Relaxed structures from a DFT study of anatase TiO2 with 1 Ta for Ti and 1 N for O in 16 formula units; lowest arrangement found, stress-free

They can include metastable forms, forms that only their symmetry keeps from distorting, and reference structures, such as a clean host or a free molecule. Many lattices were held, and may come from another functional. Learned potentials proposed many of the starting structures, and made any amorphous part.

A crystal, started in the anatase structure (TaTi15NO31), loosely relaxed in PBEsol with the lattice free:
{"group": "Pmm2", "cell": {"a": 7.541, "b": 7.59, "c": 9.584}, "sites": [["N", "1d", 0.5, 0.5, 0.5363], ["O", "1a", 0, 0, 0.5435], ["O", "1a", 0, 0, 0.9567], ["O", "1b", 0, 0.5, 0.5431], ["O", "1b", 0, 0.5, 0.9582], ["O", "1c", 0.5, 0, 0.5461], ["O", "1c", 0.5, 0, 0.9591], ["O", "1d", 0.5, 0.5, 0.9623], ["O", "2e", 0.2473, 0, 0.2072], ["O", "2e", 0.2498, 0, 0.793], ["O", "2f", 0.2481, 0.5, 0.7945], ["O", "2f", 0.2502, 0.5, 0.2084], ["O", "2g", 0, 0.2505, 0.707], ["O", "2g", 0, 0.2521, 0.2913], ["O", "2h", 0.5, 0.2464, 0.7108], ["O", "2h", 0.5, 0.2471, 0.2902], ["O", "4i", 0.2481, 0.2455, 0.4555], ["O", "4i", 0.249, 0.2495, 0.043], ["Ta", "1d", 0.5, 0.5, 0.7414], ["Ti", "1a", 0, 0, 0.7499], ["Ti", "1b", 0, 0.5, 0.7485], ["Ti", "1c", 0.5, 0, 0.7469], ["Ti", "2e", 0.2508, 0, 0.9996], ["Ti", "2f", 0.249, 0.5, 0.0066], ["Ti", "2g", 0, 0.249, 0.5001], ["Ti", "2h", 0.5, 0.2525, 0.4948], ["Ti", "4i", 0.2488, 0.2479, 0.2493]]}

A crystal, started in the anatase structure (TaTi15NO31), loosely relaxed in PBEsol with the lattice free:
{"group": "Pm", "cell": {"a": 7.555, "b": 7.587, "c": 9.576, "beta": 90.03}, "sites": [["N", "1a", 0.7512, 0, 0.2887], ["O", "1a", 0.2464, 0, 0.7065], ["O", "1a", 0.2466, 0, 0.2915], ["O", "1a", 0.4969, 0, 0.5411], ["O", "1a", 0.4983, 0, 0.9606], ["O", "1a", 0.7505, 0, 0.7114], ["O", "1a", 0.9982, 0, 0.9575], ["O", "1a", 0.9993, 0, 0.5425], ["O", "1b", 0.0002, 0.5, 0.9571], ["O", "1b", 0.2484, 0.5, 0.7076], ["O", "1b", 0.2486, 0.5, 0.2929], ["O", "1b", 0.4966, 0.5, 0.9591], ["O", "1b", 0.4977, 0.5, 0.5444], ["O", "1b", 0.7478, 0.5, 0.7107], ["O", "1b", 0.7489, 0.5, 0.297], ["O", "1b", 0.9984, 0.5, 0.5436], ["O", "2c", 0.2476, 0.2506, 0.4568], ["O", "2c", 0.2479, 0.2489, 0.0429], ["O", "2c", 0.4969, 0.2519, 0.7943], ["O", "2c", 0.4973, 0.2541, 0.2081], ["O", "2c", 0.7474, 0.2516, 0.4616], ["O", "2c", 0.7487, 0.252, 0.0418], ["O", "2c", 0.9993, 0.2497, 0.7928], ["O", "2c", 0.9996, 0.2547, 0.207], ["Ta", "1a", 0.5002, 0, 0.75], ["Ti", "1a", 0.2426, 0, 0.4928], ["Ti", "1a", 0.7514, 0, 0.4843], ["Ti", "1a", 0.9969, 0, 0.7512], ["Ti", "1b", 0.2471, 0.5, 0.5011], ["Ti", "1b", 0.5003, 0.5, 0.7487], ["Ti", "1b", 0.7486, 0.5, 0.4962], ["Ti", "1b", 0.9972, 0.5, 0.7506], ["Ti", "2c", 0.2454, 0.2527, 0.2498], ["Ti", "2c", 0.4997, 0.2545, 0.008], ["Ti", "2c", 0.7502, 0.2461, 0.2531], ["Ti", "2c", 0.9976, 0.2505, 0.9996]]}

A crystal, started in the anatase structure (TaTi15NO31), loosely relaxed in PBEsol with the lattice free:
{"group": "Pmm2", "cell": {"a": 7.545, "b": 7.599, "c": 9.577}, "sites": [["N", "1b", 0, 0.5, 0.2097], ["O", "1a", 0, 0, 0.2061], ["O", "1a", 0, 0, 0.7878], ["O", "1b", 0, 0.5, 0.7875], ["O", "1c", 0.5, 0, 0.205], ["O", "1c", 0.5, 0, 0.7899], ["O", "1d", 0.5, 0.5, 0.2067], ["O", "1d", 0.5, 0.5, 0.793], ["O", "2e", 0.2523, 0, 0.5408], ["O", "2e", 0.2525, 0, 0.9545], ["O", "2f", 0.2496, 0.5, 0.9564], ["O", "2f", 0.2509, 0.5, 0.5411], ["O", "2g", 0, 0.2503, 0.0393], ["O", "2g", 0, 0.2506, 0.4594], ["O", "2h", 0.5, 0.2497, 0.042], ["O", "2h", 0.5, 0.2515, 0.4579], ["O", "4i", 0.2509, 0.2503, 0.7062], ["O", "4i", 0.2519, 0.2469, 0.2935], ["Ta", "1a", 0, 0, 0.0011], ["Ti", "1b", 0, 0.5, 0.0093], ["Ti", "1c", 0.5, 0, 0.0016], ["Ti", "1d", 0.5, 0.5, 0.9984], ["Ti", "2e", 0.2538, 0, 0.7405], ["Ti", "2f", 0.2469, 0.5, 0.7509], ["Ti", "2g", 0, 0.2591, 0.2545], ["Ti", "2h", 0.5, 0.251, 0.2489], ["Ti", "4i", 0.2512, 0.253, 0.4997]]}

A crystal, started in the anatase structure (TaTi15NO31), loosely relaxed in PBEsol with the lattice free:
{"group": "Pm", "cell": {"a": 7.592, "b": 7.555, "c": 9.571, "beta": 90.01}, "sites": [["N", "1a", 0.9994, 0, 0.5402], ["O", "1a", 0.2509, 0, 0.7119], ["O", "1a", 0.2515, 0, 0.2914], ["O", "1a", 0.4992, 0, 0.5464], ["O", "1a", 0.4993, 0, 0.9607], ["O", "1a", 0.7481, 0, 0.7109], ["O", "1a", 0.7482, 0, 0.2888], ["O", "1a", 0.9998, 0, 0.9635], ["O", "1b", 0.001, 0.5, 0.5438], ["O", "1b", 0.0012, 0.5, 0.9586], ["O", "1b", 0.2486, 0.5, 0.2929], ["O", "1b", 0.2493, 0.5, 0.7091], ["O", "1b", 0.4975, 0.5, 0.5448], ["O", "1b", 0.4979, 0.5, 0.9587], ["O", "1b", 0.7495, 0.5, 0.7101], ["O", "1b", 0.7508, 0.5, 0.2899], ["O", "2c", 0.0001, 0.25, 0.2076], ["O", "2c", 0.2496, 0.2502, 0.0422], ["O", "2c", 0.2525, 0.2517, 0.4567], ["O", "2c", 0.4992, 0.2517, 0.2066], ["O", "2c", 0.4993, 0.25, 0.7937], ["O", "2c", 0.7456, 0.2492, 0.4549], ["O", "2c", 0.7495, 0.2501, 0.0413], ["O", "2c", 0.9994, 0.2498, 0.7939], ["Ta", "1b", 0.7492, 0.5, 0.5003], ["Ti", "1a", 0.2448, 0, 0.5024], ["Ti", "1a", 0.4985, 0, 0.7447], ["Ti", "1a", 0.7565, 0, 0.5042], ["Ti", "1a", 0.9999, 0, 0.7394], ["Ti", "1b", 0.0039, 0.5, 0.7588], ["Ti", "1b", 0.2496, 0.5, 0.4982], ["Ti", "1b", 0.4945, 0.5, 0.7581], ["Ti", "2c", 0.0017, 0.2445, 0.9992], ["Ti", "2c", 0.2496, 0.2484, 0.2503], ["Ti", "2c", 0.497, 0.2462, 0.0004], ["Ti", "2c", 0.7503, 0.2448, 0.2421]]}

A crystal, started in the anatase structure (TaTi15NO31), relaxed in PBEsol with the lattice free:
{"group": "Pm", "cell": {"a": 7.586, "b": 7.542, "c": 9.59, "beta": 90.01}, "sites": [["N", "1b", 0.0039, 0.5, 0.5436], ["O", "1a", 0.0005, 0, 0.9565], ["O", "1a", 0.2481, 0, 0.2917], ["O", "1a", 0.2501, 0, 0.7064], ["O", "1a", 0.4991, 0, 0.9576], ["O", "1a", 0.5006, 0, 0.5433], ["O", "1a", 0.7505, 0, 0.706], ["O", "1a", 0.7521, 0, 0.2902], ["O", "1a", 0.9998, 0, 0.542], ["O", "1b", 0.252, 0.5, 0.2918], ["O", "1b", 0.2532, 0.5, 0.7135], ["O", "1b", 0.4986, 0.5, 0.5488], ["O", "1b", 0.5001, 0.5, 0.9602], ["O", "1b", 0.748, 0.5, 0.2892], ["O", "1b", 0.748, 0.5, 0.7124], ["O", "1b", 0.9996, 0.5, 0.9617], ["O", "2c", 0.0004, 0.2507, 0.2069], ["O", "2c", 0.0008, 0.2496, 0.7934], ["O", "2c", 0.25, 0.2494, 0.042], ["O", "2c", 0.2544, 0.2487, 0.4558], ["O", "2c", 0.4996, 0.2478, 0.206], ["O", "2c", 0.5004, 0.2488, 0.7939], ["O", "2c", 0.7456, 0.247, 0.4544], ["O", "2c", 0.75, 0.2477, 0.0413], ["Ta", "1b", 0.7546, 0.5, 0.5013], ["Ti", "1a", 0.0012, 0, 0.7504], ["Ti", "1a", 0.2503, 0, 0.4995], ["Ti", "1a", 0.4994, 0, 0.7492], ["Ti", "1a", 0.7504, 0, 0.5016], ["Ti", "1b", 0.0058, 0.5, 0.7451], ["Ti", "1b", 0.2466, 0.5, 0.5001], ["Ti", "1b", 0.4972, 0.5, 0.7544], ["Ti", "2c", 0.002, 0.252, 0.9983], ["Ti", "2c", 0.2498, 0.2501, 0.2499], ["Ti", "2c", 0.4973, 0.2488, 0.0005], ["Ti", "2c", 0.7509, 0.2463, 0.2416]]}

A crystal, started in the anatase structure (TaTi15NO31), relaxed in r2SCAN+rVV10 with the lattice free:
{"group": "Pm", "cell": {"a": 7.593, "b": 7.552, "c": 9.568, "beta": 90.01}, "sites": [["N", "1b", 0.0037, 0.5, 0.5432], ["O", "1a", 0.0006, 0, 0.9571], ["O", "1a", 0.248, 0, 0.2912], ["O", "1a", 0.2501, 0, 0.7069], ["O", "1a", 0.499, 0, 0.958], ["O", "1a", 0.5006, 0, 0.5429], ["O", "1a", 0.7506, 0, 0.7064], ["O", "1a", 0.7523, 0, 0.2897], ["O", "1a", 0.9998, 0, 0.5414], ["O", "1b", 0.2522, 0.5, 0.2914], ["O", "1b", 0.2532, 0.5, 0.7139], ["O", "1b", 0.4988, 0.5, 0.5482], ["O", "1b", 0.5001, 0.5, 0.9605], ["O", "1b", 0.7479, 0.5, 0.2888], ["O", "1b", 0.7481, 0.5, 0.7127], ["O", "1b", 0.9996, 0.5, 0.9623], ["O", "2c", 0.0004, 0.2509, 0.2075], ["O", "2c", 0.0008, 0.2496, 0.7931], ["O", "2c", 0.25, 0.2495, 0.0415], ["O", "2c", 0.2548, 0.2487, 0.4562], ["O", "2c", 0.4997, 0.2476, 0.2064], ["O", "2c", 0.5004, 0.2489, 0.7933], ["O", "2c", 0.7451, 0.2471, 0.4549], ["O", "2c", 0.7499, 0.2476, 0.041], ["Ta", "1b", 0.7548, 0.5, 0.5012], ["Ti", "1a", 0.0011, 0, 0.7507], ["Ti", "1a", 0.2502, 0, 0.4995], ["Ti", "1a", 0.4995, 0, 0.7491], ["Ti", "1a", 0.7504, 0, 0.5014], ["Ti", "1b", 0.0056, 0.5, 0.7454], ["Ti", "1b", 0.2465, 0.5, 0.5001], ["Ti", "1b", 0.4971, 0.5, 0.7541], ["Ti", "2c", 0.0021, 0.2521, 0.9985], ["Ti", "2c", 0.2499, 0.2501, 0.25], ["Ti", "2c", 0.4974, 0.2489, 0.0003], ["Ti", "2c", 0.7508, 0.2463, 0.2418]]}

A crystal, started in the anatase structure (TaTi15NO31), relaxed in LDA with the lattice free:
{"group": "Pm", "cell": {"a": 7.529, "b": 7.488, "c": 9.502, "beta": 90.02}, "sites": [["N", "1b", 0.0042, 0.5, 0.5434], ["O", "1a", 0.0006, 0, 0.9571], ["O", "1a", 0.2477, 0, 0.2914], ["O", "1a", 0.2502, 0, 0.7068], ["O", "1a", 0.4991, 0, 0.9579], ["O", "1a", 0.5006, 0, 0.5428], ["O", "1a", 0.7504, 0, 0.7063], ["O", "1a", 0.7527, 0, 0.2898], ["O", "1a", 0.9997, 0, 0.5416], ["O", "1b", 0.2525, 0.5, 0.2915], ["O", "1b", 0.2531, 0.5, 0.7141], ["O", "1b", 0.4982, 0.5, 0.549], ["O", "1b", 0.5, 0.5, 0.9609], ["O", "1b", 0.7478, 0.5, 0.2883], ["O", "1b", 0.7481, 0.5, 0.7134], ["O", "1b", 0.9997, 0.5, 0.9617], ["O", "2c", 0.0004, 0.2511, 0.2072], ["O", "2c", 0.0007, 0.2495, 0.793], ["O", "2c", 0.25, 0.2493, 0.0416], ["O", "2c", 0.2547, 0.2488, 0.4562], ["O", "2c", 0.4997, 0.2474, 0.2065], ["O", "2c", 0.5005, 0.2488, 0.7936], ["O", "2c", 0.745, 0.2467, 0.4541], ["O", "2c", 0.75, 0.2476, 0.0405], ["Ta", "1b", 0.7546, 0.5, 0.5014], ["Ti", "1a", 0.0011, 0, 0.7502], ["Ti", "1a", 0.2503, 0, 0.4994], ["Ti", "1a", 0.4995, 0, 0.7492], ["Ti", "1a", 0.7502, 0, 0.5012], ["Ti", "1b", 0.0055, 0.5, 0.7459], ["Ti", "1b", 0.2471, 0.5, 0.5003], ["Ti", "1b", 0.497, 0.5, 0.7549], ["Ti", "2c", 0.002, 0.2517, 0.9984], ["Ti", "2c", 0.2498, 0.2502, 0.2499], ["Ti", "2c", 0.4975, 0.2488, 0.0005], ["Ti", "2c", 0.7508, 0.2464, 0.2416]]}
